Relaxed structures from a DFT study of a C dangling bond (backed by three C, a C on a Si site of the top layer) near the interface of SiO2 on the polar faces of 4H-SiC (model 4)

They can include metastable forms and reference structures, such as a clean host or a free molecule. Learned potentials proposed many of the starting structures, and made any amorphous part.

A reaction's end (C92H8O62Si118), relaxed in r2SCAN:
280
Lattice="11.0972 0 0 -0.4268 11.089 0 -0.2095 -0.4619 25.8273" pbc="T T T"
C 8.881 4.12 0.635
C 10.212 9.214 0.55
C 1.644 0.393 0.706
C 9.737 1.121 0.715
C 6.71 1.915 0.682
C 0.759 3.328 0.705
C 7.177 9.962 0.69
C 4.18 10.665 0.74
C 3.768 2.573 0.825
C 5.919 4.714 0.805
C 2.946 5.532 0.772
C -0.045 6.278 0.755
C 8.045 7.03 0.785
C 5.072 7.735 0.822
C 2.184 8.559 0.759
Si 6.315 0.15 1.255
Si 0.349 1.606 1.34
Si 8.449 2.37 1.29
Si 2.477 3.815 1.349
Si 10.591 4.568 1.334
Si 1.679 6.786 1.298
Si 9.769 7.519 1.304
Si 0.804 9.745 1.304
Si 8.92 10.457 1.259
Si 3.348 0.84 1.372
Si 7.627 5.302 1.366
Si 4.644 6.005 1.357
Si 6.771 8.236 1.382
Si 5.445 3.054 1.511
Si 3.842 8.969 1.509
C 6.351 0.126 3.195
C 0.364 1.596 3.23
C 8.472 2.347 3.207
C 2.491 3.81 3.25
C 10.603 4.556 3.23
C 1.663 6.788 3.214
C 9.766 7.522 3.213
C 0.797 9.723 3.21
C 8.915 10.46 3.183
C 3.356 0.844 3.262
C 5.479 3.057 3.345
C 7.627 5.291 3.257
C 4.657 6.015 3.26
C 6.778 8.254 3.265
C 3.812 8.983 3.344
Si 9.752 1.102 3.838
Si -0.052 6.289 3.842
Si 10.186 9.236 3.847
Si 7.204 9.984 3.846
Si 1.643 0.359 3.861
Si 6.782 1.83 3.881
Si 3.76 2.571 3.905
Si 0.783 3.323 3.863
Si 8.905 4.059 3.869
Si 5.928 4.796 3.905
Si 2.933 5.54 3.858
Si 8.064 7.022 3.869
Si 5.087 7.74 3.911
Si 2.077 8.496 3.878
Si 4.23 10.723 3.891
C 9.754 1.1 5.741
C 0.787 3.318 5.75
C 2.931 5.54 5.746
C -0.055 6.28 5.738
C 10.185 9.239 5.742
C 7.202 9.982 5.747
C 1.647 0.361 5.751
C 6.784 1.834 5.771
C 3.777 2.574 5.78
C 8.908 4.052 5.759
C 5.93 4.796 5.779
C 8.059 7.016 5.758
C 5.077 7.751 5.785
C 2.074 8.499 5.761
C 4.225 10.72 5.773
Si 8.059 0.606 6.405
Si 5.074 1.347 6.407
Si 2.066 2.091 6.388
Si 10.184 2.82 6.395
Si 7.208 3.559 6.406
Si 4.213 4.307 6.381
Si 1.222 5.043 6.372
Si 9.337 5.779 6.382
Si 6.352 6.52 6.404
Si 3.36 7.263 6.388
Si 0.366 8.005 6.383
Si 8.478 8.746 6.382
Si 5.502 9.486 6.405
Si 2.51 10.225 6.39
Si 10.609 10.963 6.382
C -0.057 -0.12 8.279
C 8.058 0.607 8.307
C 5.077 1.342 8.302
C 2.072 2.098 8.274
C 10.187 2.817 8.303
C 7.21 3.558 8.307
C 4.219 4.302 8.261
C 1.224 5.039 8.261
C 9.332 5.776 8.275
C 6.34 6.519 8.289
C 3.36 7.261 8.275
C 0.366 8.004 8.277
C 8.472 8.745 8.276
C 5.5 9.486 8.308
C 2.512 10.227 8.283
Si 1.657 0.377 8.894
Si 9.759 1.093 8.948
Si 6.781 1.835 8.943
Si 3.789 2.581 8.872
Si 0.794 3.327 8.918
Si 8.92 4.056 8.936
Si 5.92 4.789 8.903
Si 2.936 5.526 8.874
Si -0.055 6.266 8.886
Si 8.046 7.011 8.892
Si 5.063 7.758 8.917
Si 2.083 8.495 8.896
Si 10.178 9.246 8.893
Si 7.209 9.977 8.944
Si 4.213 10.708 8.942
C 3.793 2.578 10.74
C 2.943 5.513 10.747
C 1.665 0.389 10.77
C 6.778 1.833 10.849
C 0.794 3.329 10.827
C 8.924 4.057 10.84
C 5.913 4.783 10.793
C -0.049 6.262 10.758
C 8.04 7.006 10.76
C 5.062 7.761 10.806
C 2.086 8.49 10.772
C 10.181 9.25 10.766
C 7.207 9.979 10.847
C 9.754 1.089 10.856
C 4.209 10.705 10.861
Si 9.764 7.506 11.332
Si 3.363 0.884 11.406
Si 5.476 3.057 11.409
Si 2.524 3.791 11.381
Si 7.618 5.281 11.42
Si 4.631 6.029 11.395
Si 1.666 6.748 11.359
Si 6.78 8.246 11.432
Si 0.805 9.746 11.359
Si 6.347 0.106 11.519
Si 0.374 1.589 11.455
Si 8.486 2.338 11.499
Si 10.628 4.578 11.502
Si 3.767 8.967 11.494
Si 8.918 10.441 11.525
C 9.758 7.493 13.149
C 1.708 6.679 13.197
C 0.834 9.781 13.178
C 0.379 1.57 13.311
C 2.68 3.644 13.337
C 7.571 5.258 13.303
C 4.616 6.029 13.264
C 6.793 8.232 13.318
C 6.325 0.092 13.415
C 3.442 1.166 13.358
C 8.451 2.347 13.413
C 5.273 3.004 13.388
C 3.759 8.948 13.444
C 3.789 2.581 13.492
C 10.663 4.59 13.498
C 8.928 10.408 13.546
Si 8.107 7.004 13.824
Si 5.813 4.78 13.905
Si 2.954 5.47 13.875
Si 0.016 6.468 13.943
Si 5.104 7.709 13.928
Si 1.917 8.432 13.928
Si 10.358 9.096 13.937
Si 1.756 0.334 14.007
Si 9.783 1.104 14.012
Si 6.726 1.813 14.029
Si 0.858 3.245 13.973
Si 8.868 4.094 14.029
Si 7.15 9.925 14.067
Si 4.092 10.738 14.086
H 2.523 10.493 14.709
C 0.395 8.01 15.152
O 8.429 6.966 15.437
O 5.648 4.886 15.534
O 2.813 5.431 15.501
O 5.374 7.492 15.545
O 1.367 0.485 15.618
O 0.846 3.066 15.625
O 9.965 1.285 15.653
O 6.931 1.931 15.654
O 8.608 4.339 15.652
O 6.868 9.8 15.707
O 4.419 10.735 15.703
Si 0.369 1.61 16.22
H 0.397 8.07 16.233
Si 8.451 5.735 16.494
Si 5.603 6.201 16.513
Si 5.595 10.195 16.663
Si 2.893 5.481 17.113
Si 6.781 1.839 17.262
O 7.036 6.008 17.301
O 9.776 5.745 17.404
O 1.438 6.076 17.534
O 4.291 6.267 17.47
O 6.485 0.306 17.633
O 5.498 2.754 17.605
O 0.456 1.567 17.812
O 4.958 9.184 17.787
O 3.21 4.087 17.87
O 8.054 2.142 18.239
Si -0.029 6.218 18.231
O -0.34 7.785 18.544
Si 4.466 3.407 18.651
O 10.475 10.408 19.129
Si 0.21 0.904 19.258
Si 4.584 9.619 19.316
O 3.946 -0.247 19.41
O 3.719 2.316 19.534
O 5.407 4.31 19.644
O 0.017 5.263 19.559
Si -0.033 8.975 19.596
Si 8.497 2.018 19.815
O 1.568 9.045 19.756
O 10.109 1.789 19.912
O 1.583 0.928 20.117
O 5.921 9.99 20.084
Si 3.203 0.959 20.186
O 2.216 6.489 20.225
O 3.999 8.366 20.168
O 7.922 3.414 20.447
Si 2.502 8.041 20.615
O 7.907 0.794 20.718
Si 1.059 5.471 20.761
Si 6.42 3.909 20.86
O 8.26 9.319 20.946
O 10.563 8.482 21.059
Si 7.061 10.376 21.109
O 1.791 4.169 21.395
O 5.776 2.618 21.586
O 8.547 6.768 21.705
O 3.657 1.041 21.754
Si 9.145 8.271 21.785
O 6.5 5.167 21.873
O 0.379 6.187 22.047
O 2.131 8.225 22.199
Si 4.556 2.148 22.512
O 6.583 10.109 22.64
Si 7.472 6.118 22.738
Si 2.427 4.375 22.892
O 3.748 3.483 22.953
Si 1.388 7.032 23.029
O 2.615 5.957 23.287
O 6.633 7.393 23.377
O 9.194 8.559 23.395
Si 6.256 8.962 23.741
O 5.199 1.538 23.879
O 8.228 5.177 23.87
O 4.647 9.049 23.946
O 7.645 2.55 24.038
O 2.967 -0.343 24.142
O 1.006 1.444 24.104
O 10.111 3.246 24.086
O 1.446 3.953 24.081
O -0.028 10.073 24.073
O 0.339 7.479 24.182
Si 10.374 8.686 24.51
Si 8.644 3.734 24.565
Si 1.472 0.011 24.677
Si 0.466 2.852 24.686
Si 6.265 2.274 24.853
Si 3.469 9.631 24.873
O 7.05 9.461 25.065
O 5.736 3.835 25.213
O 2.463 8.329 25.198
H 9.534 0.666 25.442
H 2.774 5.077 25.509
H -0.258 5.799 25.488
H 7.795 6.57 25.522
H 3.625 2.123 25.558
H 4.806 7.28 25.556

A reaction's end (C92H8O62Si118), relaxed in HSE06:
280
Lattice="11.0972 0 0 -0.4268 11.089 0 -0.2095 -0.4619 25.8273" pbc="T T T"
C 10.212 9.211 0.566
C 1.641 0.391 0.729
C 9.734 1.122 0.731
C 6.706 1.917 0.699
C 0.758 3.329 0.725
C 8.881 4.122 0.657
C 7.172 9.958 0.678
C 3.766 2.573 0.844
C 5.92 4.713 0.817
C 2.942 5.534 0.793
C -0.044 6.281 0.777
C 8.044 7.03 0.805
C 5.067 7.735 0.842
C 2.182 8.563 0.775
C 4.177 10.664 0.76
Si 6.315 0.149 1.264
Si 8.446 2.373 1.306
Si 1.678 6.791 1.321
Si 9.767 7.52 1.324
Si 0.801 9.744 1.324
Si 8.915 10.456 1.263
Si 3.346 0.84 1.39
Si 0.346 1.607 1.357
Si 2.475 3.817 1.368
Si 10.59 4.57 1.352
Si 7.624 5.304 1.387
Si 4.643 6.004 1.375
Si 6.768 8.238 1.395
Si 5.442 3.056 1.529
Si 3.839 8.97 1.531
C 6.35 0.128 3.201
C 0.361 1.599 3.243
C 8.469 2.351 3.218
C 10.6 4.559 3.244
C 1.661 6.792 3.231
C 9.762 7.525 3.228
C 0.793 9.725 3.224
C 8.909 10.461 3.187
C 3.353 0.846 3.276
C 2.488 3.813 3.265
C 7.623 5.295 3.274
C 4.655 6.017 3.274
C 6.775 8.257 3.277
C 5.476 3.06 3.361
C 3.808 8.986 3.362
Si 9.747 1.104 3.844
Si 1.64 0.362 3.87
Si 6.78 1.833 3.889
Si 3.757 2.574 3.915
Si 0.78 3.326 3.873
Si 8.902 4.063 3.879
Si 5.925 4.799 3.917
Si 2.93 5.544 3.869
Si -0.054 6.292 3.854
Si 8.06 7.026 3.881
Si 5.085 7.742 3.922
Si 2.074 8.5 3.892
Si 10.181 9.24 3.855
Si 7.201 9.987 3.854
Si 4.229 10.727 3.899
C 9.748 1.105 5.743
C -0.06 6.286 5.745
C 10.18 9.245 5.746
C 1.643 0.365 5.756
C 6.78 1.839 5.776
C 3.773 2.579 5.787
C 0.782 3.324 5.755
C 8.904 4.058 5.765
C 5.925 4.801 5.789
C 2.928 5.545 5.754
C 8.054 7.022 5.767
C 5.074 7.755 5.793
C 2.07 8.504 5.771
C 7.198 9.987 5.752
C 4.223 10.725 5.779
Si 8.053 0.612 6.406
Si 5.071 1.352 6.409
Si 2.06 2.096 6.387
Si 10.178 2.826 6.396
Si 7.204 3.565 6.41
Si 4.209 4.312 6.387
Si 1.218 5.05 6.375
Si 9.332 5.785 6.387
Si 6.347 6.525 6.413
Si 3.357 7.268 6.394
Si 0.361 8.011 6.387
Si 8.474 8.753 6.385
Si 5.499 9.489 6.409
Si 2.507 10.231 6.391
Si 10.603 10.968 6.381
C -0.064 -0.113 8.273
C 8.049 0.615 8.303
C 5.072 1.349 8.3
C 2.062 2.105 8.268
C 10.179 2.825 8.299
C 7.205 3.567 8.306
C 4.214 4.307 8.263
C 1.221 5.049 8.259
C 9.327 5.785 8.276
C 6.334 6.526 8.296
C 3.357 7.268 8.28
C 0.361 8.013 8.279
C 8.47 8.755 8.277
C 5.497 9.489 8.31
C 2.509 10.234 8.281
Si 1.649 0.383 8.88
Si 9.749 1.099 8.936
Si 6.775 1.847 8.939
Si 3.778 2.584 8.862
Si 0.786 3.338 8.906
Si 8.914 4.066 8.935
Si 5.914 4.795 8.908
Si 2.934 5.532 8.876
Si -0.059 6.275 8.883
Si 8.041 7.023 8.889
Si 5.058 7.764 8.925
Si 2.079 8.504 8.891
Si 10.175 9.256 8.892
Si 7.205 9.985 8.941
Si 4.213 10.714 8.935
C 3.776 2.577 10.724
C 2.942 5.518 10.746
C 1.653 0.397 10.753
C 9.741 1.095 10.836
C 6.774 1.854 10.842
C 0.784 3.345 10.807
C 8.921 4.072 10.835
C 5.909 4.787 10.794
C -0.051 6.274 10.753
C 8.034 7.024 10.751
C 5.054 7.767 10.818
C 2.082 8.501 10.765
C 10.181 9.264 10.768
C 7.204 9.992 10.84
C 4.213 10.712 10.848
Si 1.667 6.755 11.347
Si 9.76 7.519 11.32
Si 3.357 0.879 11.387
Si 0.355 1.61 11.402
Si 5.452 3.063 11.394
Si 2.514 3.795 11.367
Si 7.614 5.302 11.416
Si 4.633 6.028 11.416
Si 6.774 8.262 11.433
Si 0.807 9.756 11.351
Si 6.355 0.132 11.502
Si 8.486 2.354 11.492
Si 10.623 4.593 11.496
Si 3.759 8.98 11.485
Si 8.91 10.45 11.521
C 9.767 7.518 13.134
C 1.721 6.692 13.182
C 0.86 9.812 13.188
C 0.343 1.612 13.255
C 5.139 2.963 13.319
C 2.651 3.627 13.316
C 7.588 5.308 13.277
C 4.639 6.009 13.28
C 6.784 8.26 13.318
C 6.364 0.16 13.389
C 3.393 1.075 13.361
C 8.487 2.363 13.393
C 3.74 8.993 13.448
C 3.753 2.567 13.455
C 10.668 4.616 13.492
C 8.925 10.414 13.542
Si 8.108 7.031 13.809
Si 1.65 0.431 13.858
Si 2.972 5.463 13.866
Si 0.02 6.484 13.92
Si 5.096 7.706 13.921
Si 1.916 8.43 13.913
Si 10.361 9.109 13.929
Si 9.771 1.109 13.991
Si 0.849 3.273 13.956
Si 8.859 4.13 14.015
Si 5.867 4.688 13.967
Si 4.226 10.775 13.974
Si 6.742 1.962 14.072
Si 7.129 9.957 14.072
H 6.814 3.522 14.628
C 0.399 8.018 15.13
O 8.443 7.01 15.421
O 1.49 0.443 15.502
O 2.756 5.423 15.484
O 5.337 7.553 15.543
O 10.056 1.21 15.62
O 0.88 3.011 15.594
O 8.648 4.397 15.644
O 5.509 4.955 15.559
O 4.244 10.67 15.615
O 6.996 1.664 15.681
O 6.748 9.843 15.696
Si 0.462 1.534 16.165
H 0.406 8.07 16.212
Si 8.435 5.785 16.484
Si 5.548 6.261 16.51
Si 5.43 10.179 16.621
Si 2.876 5.478 17.094
Si 6.743 1.746 17.262
O 7.004 6.064 17.258
O 9.728 5.779 17.442
O 5.564 2.808 17.54
O 1.408 6.03 17.532
O 4.23 6.326 17.461
O 6.214 0.283 17.646
O 0.555 1.452 17.752
O 3.249 4.09 17.838
O 4.835 9.155 17.758
O 8.026 1.943 18.24
Si -0.046 6.202 18.243
Si 4.508 3.401 18.6
O -0.32 7.771 18.562
O 10.51 10.38 19.137
Si 0.249 0.87 19.222
Si 4.578 9.595 19.312
O 3.777 2.272 19.449
O 3.947 -0.281 19.484
O 5.431 4.287 19.622
O 0.015 5.251 19.571
Si -0.01 8.952 19.616
O 10.126 1.753 19.832
Si 8.506 1.932 19.798
O 1.586 9.015 19.773
O 5.962 9.945 20.015
O 1.605 0.947 20.1
Si 3.223 0.973 20.181
O 2.224 6.469 20.24
O 4.02 8.347 20.194
O 7.934 3.351 20.38
Si 2.522 8.017 20.63
O 7.947 0.737 20.752
Si 6.455 3.883 20.824
Si 1.059 5.461 20.769
O 8.257 9.267 20.956
O 10.573 8.48 21.079
Si 7.057 10.319 21.096
O 1.782 4.16 21.413
O 5.808 2.613 21.578
O 3.649 1.112 21.75
O 8.58 6.747 21.739
O 6.558 5.142 21.833
Si 9.161 8.253 21.807
O 0.377 6.18 22.049
O 2.141 8.203 22.21
Si 4.578 2.188 22.507
O 6.538 10.05 22.612
Si 7.481 6.098 22.74
O 3.795 3.541 22.925
Si 2.436 4.371 22.898
Si 1.38 7.021 23.033
O 2.593 5.946 23.311
O 6.624 7.365 23.373
O 9.201 8.558 23.411
Si 6.236 8.929 23.743
O 5.201 1.577 23.882
O 8.211 5.167 23.891
O 4.633 9.025 23.976
O 0.963 1.419 24.133
O 7.657 2.545 24.073
O 10.123 3.277 24.111
O 1.494 3.895 24.095
O -0.014 10.053 24.094
O 2.966 -0.343 24.169
O 0.338 7.466 24.189
Si 10.38 8.675 24.526
Si 8.647 3.737 24.59
Si 1.467 0.002 24.701
Si 0.468 2.844 24.705
Si 6.268 2.285 24.873
Si 3.461 9.624 24.899
O 7.029 9.434 25.067
O 5.746 3.84 25.244
O 2.449 8.334 25.234
H 9.534 0.673 25.459
H 2.763 5.081 25.531
H -0.255 5.808 25.511
H 7.795 6.562 25.542
H 3.626 2.121 25.579
H 4.798 7.283 25.578
